Relaxed surfaces of Ni2GaGe3 (R3m)

Miller indices refer to the conventional cell with roughly a = 4.0 Å, c = 19.6 Å. A slab's termination, or an adsorbate's site, needn't be the most stable one. Unless it was free, the lattice is the bulk crystal's, which may come from another functional.

A (0001) slab (2 Ga, 6 Ge and 4 Ni atoms), relaxed in RPBE with the first 8 atoms held:
12
Lattice="4.0858 0 0 -2.0429 3.5384 0 0 0 25.6356" pbc="T T F"
Ge 0 0 5.825
Ni 2.043 1.179 6.605
Ge 0 2.359 7.429
Ga 2.043 1.179 9.076
Ni 0 2.359 9.952
Ge 0 0 10.711
Ge 0 2.359 12.425
Ni 0 0 13.229
Ge 2.043 1.179 14.162
Ga 0 0 15.812
Ni 2.043 1.179 16.615
Ge 0 2.359 17.325

A (0001) slab with CO added as an adsorbate (1 C, 6 Ga, 18 Ge, 12 Ni and 1 O atoms), relaxed in RPBE with the first 24 atoms held:
38
Lattice="0 7.0768 0 -6.1287 3.5384 0 0 0 25.6356" pbc="T T F"
Ge 0 0 5.825
Ge -2.043 3.538 5.825
Ge -4.086 7.077 5.825
Ni -2.043 1.179 6.605
Ni -4.086 4.718 6.605
Ni 0 4.718 6.605
Ge -4.086 2.359 7.429
Ge 0 2.359 7.429
Ge -2.043 5.897 7.429
Ga -2.043 1.179 9.076
Ga -4.086 4.718 9.076
Ga 0 4.718 9.076
Ni -4.086 2.359 9.952
Ni 0 2.359 9.952
Ni -2.043 5.897 9.952
Ge 0 0 10.711
Ge -2.043 3.538 10.711
Ge -4.086 7.077 10.711
Ge -4.086 2.359 12.425
Ge 0 2.359 12.425
Ge -2.043 5.897 12.425
Ni 0 0 13.229
Ni -2.043 3.538 13.229
Ni -4.086 7.077 13.229
Ge -2.043 1.18 14.124
Ge 0 4.718 14.124
Ge -4.086 4.718 14.181
Ga -6.032 3.595 15.785
Ga -2.139 3.595 15.785
Ga -4.086 6.966 15.785
Ni -2.043 1.18 16.555
Ni 0 4.718 16.555
Ni -4.086 4.718 17.067
Ge -0.127 2.433 17.308
Ge -1.916 5.971 17.308
Ge -4.086 9.29 17.309
C -4.086 4.719 18.852
O -4.086 4.718 20.014

A (0001) slab with CO added as an adsorbate (1 C, 6 Ga, 18 Ge, 12 Ni and 1 O atoms), relaxed in RPBE with the first 24 atoms held:
38
Lattice="0 7.0768 0 -6.1287 3.5384 0 0 0 25.6356" pbc="T T F"
Ge -4.086 2.359 5.824
Ge 0 2.359 5.824
Ge -2.043 5.897 5.824
Ni -2.043 1.179 6.534
Ni -4.086 4.718 6.534
Ni 0 4.718 6.534
Ga 0 0 7.334
Ga -2.043 3.538 7.334
Ga -4.086 7.077 7.334
Ge -2.043 1.179 8.994
Ge -4.086 4.718 8.994
Ge 0 4.718 8.994
Ni 0 0 9.906
Ni -2.043 3.538 9.906
Ni -4.086 7.077 9.906
Ge -4.086 2.359 10.711
Ge 0 2.359 10.711
Ge -2.043 5.897 10.711
Ge 0 0 12.425
Ge -2.043 3.538 12.425
Ge -4.086 7.077 12.425
Ni -4.086 2.359 13.184
Ni 0 2.359 13.184
Ni -2.043 5.897 13.184
Ga -2.043 1.179 14.005
Ga -4.086 4.718 14.006
Ga 0 4.718 14.13
Ge 0 2.432 15.692
Ge -1.979 5.86 15.693
Ge -4.15 9.399 15.693
Ni -2.043 1.18 16.441
Ni -4.086 4.718 16.441
Ni 0 4.716 16.835
Ge 0 0.186 17.342
Ge -2.205 3.445 17.342
Ge -3.923 6.984 17.342
C 0.001 4.714 18.638
O 0 4.713 19.801
